Relaxed structures from a DFT study of the etch step *ReCl2 + *Cl → ReCl3(g) (the Re is an adatom, and takes Cl from the terrace) on Re(0001) with 1.0 Cl per nm² on its terrace

They can include metastable forms and reference structures, such as a clean host or a free molecule. Learned potentials proposed many of the starting structures, and made any amorphous part.

A slab (3 Cl and 65 Re atoms), relaxed in r2SCAN+rVV10 with the first 32 atoms held:
68
Lattice="11.006 0 0 -5.503 9.5315 0 0 0 22.5" pbc="T T F"
Re 0 1.589 6
Re 2.752 1.589 6
Re 5.503 1.589 6
Re 8.255 1.589 6
Re -1.376 3.971 6
Re 1.376 3.971 6
Re 4.127 3.971 6
Re 6.879 3.971 6
Re -2.752 6.354 6
Re 0 6.354 6
Re 2.752 6.354 6
Re 5.503 6.354 6
Re -4.127 8.737 6
Re -1.376 8.737 6
Re 1.376 8.737 6
Re 4.127 8.737 6
Re 1.376 0.794 8.226
Re 4.127 0.794 8.226
Re 6.879 0.794 8.226
Re 9.63 0.794 8.226
Re 0 3.177 8.226
Re 2.752 3.177 8.226
Re 5.503 3.177 8.226
Re 8.255 3.177 8.226
Re -1.376 5.56 8.226
Re 1.376 5.56 8.226
Re 4.127 5.56 8.226
Re 6.879 5.56 8.226
Re -2.752 7.943 8.226
Re 0 7.943 8.226
Re 2.752 7.943 8.226
Re 5.503 7.943 8.226
Re 0.005 1.589 10.513
Re 2.756 1.581 10.514
Re 5.496 1.592 10.501
Re 8.254 1.596 10.516
Re 1.371 3.96 10.462
Re 4.121 3.985 10.51
Re 6.878 3.969 10.522
Re 5.493 6.35 10.517
Re -2.755 6.352 10.504
Re -0.004 6.367 10.523
Re -4.123 8.734 10.509
Re -1.365 8.735 10.527
Re 1.366 8.726 10.513
Re 4.137 8.74 10.464
Re -1.382 3.967 10.562
Re 2.759 6.353 10.607
Re 1.376 0.793 12.606
Re 4.13 0.798 12.605
Re 6.874 0.812 12.567
Re 9.637 0.799 12.593
Re 2.735 3.167 12.569
Re 5.5 3.166 12.58
Re -1.404 5.592 12.614
Re 6.861 5.582 12.583
Re -2.744 7.934 12.591
Re 5.512 7.969 12.582
Re 0.023 3.149 12.65
Re 8.193 3.151 12.664
Re 1.34 5.475 12.704
Re 4.149 5.534 12.692
Re 0.002 7.935 12.686
Re 2.799 8.041 12.715
Cl -1.405 3.967 14.553
Re 2.088 6.74 14.557
Cl 3.948 5.638 15.332
Cl 0.21 7.812 15.363

A slab (3 Cl and 65 Re atoms), relaxed in r2SCAN+rVV10 with the first 32 atoms held:
68
Lattice="11.006 0 0 -5.503 9.5315 0 0 0 22.5" pbc="T T F"
Re 0 1.589 6
Re 2.752 1.589 6
Re 5.503 1.589 6
Re 8.255 1.589 6
Re -1.376 3.971 6
Re 1.376 3.971 6
Re 4.127 3.971 6
Re 6.879 3.971 6
Re -2.752 6.354 6
Re 0 6.354 6
Re 2.752 6.354 6
Re 5.503 6.354 6
Re -4.127 8.737 6
Re -1.376 8.737 6
Re 1.376 8.737 6
Re 4.127 8.737 6
Re 1.376 0.794 8.226
Re 4.127 0.794 8.226
Re 6.879 0.794 8.226
Re 9.63 0.794 8.226
Re 0 3.177 8.226
Re 2.752 3.177 8.226
Re 5.503 3.177 8.226
Re 8.255 3.177 8.226
Re -1.376 5.56 8.226
Re 1.376 5.56 8.226
Re 4.127 5.56 8.226
Re 6.879 5.56 8.226
Re -2.752 7.943 8.226
Re 0 7.943 8.226
Re 2.752 7.943 8.226
Re 5.503 7.943 8.226
Re 1.379 3.968 10.441
Re 0.006 1.586 10.506
Re 2.758 1.586 10.538
Re 5.495 1.599 10.528
Re 8.259 1.599 10.51
Re -1.377 3.969 10.514
Re 6.879 3.975 10.512
Re -2.755 6.351 10.499
Re 0.001 6.365 10.536
Re 5.493 6.351 10.509
Re -4.12 8.733 10.507
Re -1.359 8.728 10.514
Re 1.367 8.73 10.52
Re 4.137 8.741 10.458
Re 4.123 3.982 10.552
Re 2.756 6.354 10.599
Re 1.356 0.774 12.6
Re 4.126 0.8 12.632
Re 6.902 0.802 12.565
Re 9.64 0.828 12.6
Re -0.018 3.151 12.601
Re 2.745 3.159 12.639
Re 5.497 3.164 12.643
Re 8.24 3.178 12.611
Re -1.399 5.55 12.586
Re 6.875 5.56 12.583
Re -2.748 7.945 12.59
Re 5.505 7.96 12.574
Re 1.339 5.432 12.716
Re 4.153 5.589 12.669
Re -0.011 7.945 12.684
Re 2.806 8.047 12.706
Re 2.049 6.763 14.544
Cl 4.13 2.353 14.62
Cl 3.941 5.734 15.332
Cl 0.16 7.845 15.324

A slab (3 Cl and 65 Re atoms), relaxed in r2SCAN+rVV10 with the first 32 atoms held:
68
Lattice="11.006 0 0 -5.503 9.5315 0 0 0 22.5" pbc="T T F"
Re 0 1.589 6
Re 2.752 1.589 6
Re 5.503 1.589 6
Re 8.255 1.589 6
Re -1.376 3.971 6
Re 1.376 3.971 6
Re 4.127 3.971 6
Re 6.879 3.971 6
Re -2.752 6.354 6
Re 0 6.354 6
Re 2.752 6.354 6
Re 5.503 6.354 6
Re -4.127 8.737 6
Re -1.376 8.737 6
Re 1.376 8.737 6
Re 4.127 8.737 6
Re 1.376 0.794 8.226
Re 4.127 0.794 8.226
Re 6.879 0.794 8.226
Re 9.63 0.794 8.226
Re 0 3.177 8.226
Re 2.752 3.177 8.226
Re 5.503 3.177 8.226
Re 8.255 3.177 8.226
Re -1.376 5.56 8.226
Re 1.376 5.56 8.226
Re 4.127 5.56 8.226
Re 6.879 5.56 8.226
Re -2.752 7.943 8.226
Re 0 7.943 8.226
Re 2.752 7.943 8.226
Re 5.503 7.943 8.226
Re -0.005 1.58 10.55
Re 2.749 1.598 10.529
Re 5.506 1.586 10.5
Re 8.255 1.583 10.519
Re -1.381 3.965 10.517
Re 1.383 3.96 10.532
Re 4.113 3.967 10.525
Re 6.882 3.968 10.519
Re -2.752 6.358 10.502
Re -0.005 6.362 10.46
Re 5.51 6.359 10.461
Re -4.124 8.745 10.513
Re -1.376 8.741 10.511
Re 1.38 8.726 10.513
Re 4.118 8.728 10.51
Re 2.751 6.357 10.598
Re 1.41 0.779 12.642
Re 4.127 0.796 12.591
Re 6.872 0.792 12.58
Re 9.6 0.767 12.619
Re 5.515 3.146 12.59
Re -0.014 3.209 12.627
Re 8.234 3.179 12.61
Re -1.404 5.548 12.591
Re 6.92 5.552 12.61
Re -0.023 7.932 12.582
Re 5.526 7.911 12.567
Re -2.751 7.95 12.602
Re 2.779 3.191 12.687
Re 1.262 5.551 12.718
Re 4.252 5.561 12.716
Re 2.749 7.968 12.664
Cl -0.037 1.563 14.553
Re 2.769 5.605 14.553
Cl 2.806 3.436 15.347
Cl 2.763 7.767 15.322

A molecule (3 Cl and 1 Re atoms, net moment 2 μB), relaxed in r2SCAN+rVV10:
4
pbc="F F F"
Re 0.001 0 0
Cl -1.463 1.589 -0.248
Cl 2.125 0.45 -0.109
Cl -0.663 -2.039 0.356

A molecule (3 Cl and 1 Re atoms, net moment 4 μB), relaxed in r2SCAN+rVV10:
4
pbc="F F F"
Re -0.098 0.177 -0.005
Cl 2.08 -0.358 0.042
Cl -1.185 2.136 -0.056
Cl -0.797 -1.955 0.018

A slab (3 Cl and 65 Re atoms), relaxed in r2SCAN+rVV10 with the first 32 atoms held:
68
Lattice="11.006 0 0 -5.503 9.5315 0 0 0 22.5" pbc="T T F"
Re 0 1.589 6
Re 2.752 1.589 6
Re 5.503 1.589 6
Re 8.255 1.589 6
Re -1.376 3.971 6
Re 1.376 3.971 6
Re 4.127 3.971 6
Re 6.879 3.971 6
Re -2.752 6.354 6
Re 0 6.354 6
Re 2.752 6.354 6
Re 5.503 6.354 6
Re -4.127 8.737 6
Re -1.376 8.737 6
Re 1.376 8.737 6
Re 4.127 8.737 6
Re 1.376 0.794 8.226
Re 4.127 0.794 8.226
Re 6.879 0.794 8.226
Re 9.63 0.794 8.226
Re 0 3.177 8.226
Re 2.752 3.177 8.226
Re 5.503 3.177 8.226
Re 8.255 3.177 8.226
Re -1.376 5.56 8.226
Re 1.376 5.56 8.226
Re 4.127 5.56 8.226
Re 6.879 5.56 8.226
Re -2.752 7.943 8.226
Re 0 7.943 8.226
Re 2.752 7.943 8.226
Re 5.503 7.943 8.226
Re -0.004 1.586 10.519
Re 2.754 1.583 10.47
Re 5.502 1.602 10.51
Re 8.256 1.588 10.52
Re -1.38 3.971 10.503
Re 1.382 3.985 10.526
Re 6.867 3.966 10.51
Re 0.011 6.348 10.524
Re 2.743 6.343 10.525
Re -2.749 6.355 10.507
Re 5.509 6.355 10.469
Re -4.121 8.733 10.506
Re -1.375 8.735 10.507
Re 1.374 8.74 10.503
Re 4.128 8.743 10.519
Re 4.127 3.972 10.599
Re 1.353 0.77 12.604
Re 4.11 0.785 12.578
Re 6.873 0.786 12.586
Re 9.62 0.8 12.617
Re -0.016 3.17 12.586
Re 8.258 3.186 12.586
Re -1.381 5.558 12.592
Re 6.877 5.58 12.578
Re -2.744 7.938 12.614
Re 0 7.948 12.592
Re 2.749 7.961 12.587
Re 5.513 7.976 12.604
Re 2.687 3.067 12.74
Re 5.514 3.169 12.67
Re 1.36 5.568 12.698
Re 4.19 5.672 12.742
Re 3.425 4.388 14.655
Cl 5.442 3.197 15.094
Cl 1.387 5.531 15.124
Cl 3.501 4.458 17.01

A slab (3 Cl and 65 Re atoms), relaxed in r2SCAN+rVV10 with the first 32 atoms held:
68
Lattice="11.006 0 0 -5.503 9.5315 0 0 0 22.5" pbc="T T F"
Re 0 1.589 6
Re 2.752 1.589 6
Re 5.503 1.589 6
Re 8.255 1.589 6
Re -1.376 3.971 6
Re 1.376 3.971 6
Re 4.127 3.971 6
Re 6.879 3.971 6
Re -2.752 6.354 6
Re 0 6.354 6
Re 2.752 6.354 6
Re 5.503 6.354 6
Re -4.127 8.737 6
Re -1.376 8.737 6
Re 1.376 8.737 6
Re 4.127 8.737 6
Re 1.376 0.794 8.226
Re 4.127 0.794 8.226
Re 6.879 0.794 8.226
Re 9.63 0.794 8.226
Re 0 3.177 8.226
Re 2.752 3.177 8.226
Re 5.503 3.177 8.226
Re 8.255 3.177 8.226
Re -1.376 5.56 8.226
Re 1.376 5.56 8.226
Re 4.127 5.56 8.226
Re 6.879 5.56 8.226
Re -2.752 7.943 8.226
Re 0 7.943 8.226
Re 2.752 7.943 8.226
Re 5.503 7.943 8.226
Re 0.003 1.588 10.522
Re 2.768 1.58 10.531
Re 5.498 1.58 10.5
Re 8.258 1.586 10.515
Re -1.37 3.973 10.511
Re 1.377 3.982 10.498
Re 6.884 3.98 10.5
Re 2.743 6.348 10.499
Re 5.518 6.344 10.531
Re -2.752 6.356 10.523
Re -0.005 6.357 10.512
Re -4.132 8.74 10.511
Re -1.377 8.737 10.523
Re 1.377 8.731 10.51
Re 4.129 8.735 10.522
Re 4.129 3.97 10.601
Re 1.358 0.783 12.588
Re 4.164 0.79 12.623
Re 6.903 0.785 12.594
Re 9.641 0.788 12.598
Re -0.032 3.183 12.603
Re 8.275 3.161 12.594
Re 6.9 5.53 12.623
Re -1.379 5.564 12.607
Re 1.37 5.564 12.575
Re -2.752 7.943 12.603
Re -0.005 7.943 12.607
Re 2.731 7.968 12.603
Re 5.505 7.964 12.587
Re 5.578 3.134 12.728
Re 2.679 3.222 12.722
Re 4.052 5.6 12.723
Re 4.291 3.876 14.613
Cl 3.028 1.778 14.777
Cl 5.476 6.018 14.777
Cl 4.68 3.651 16.882
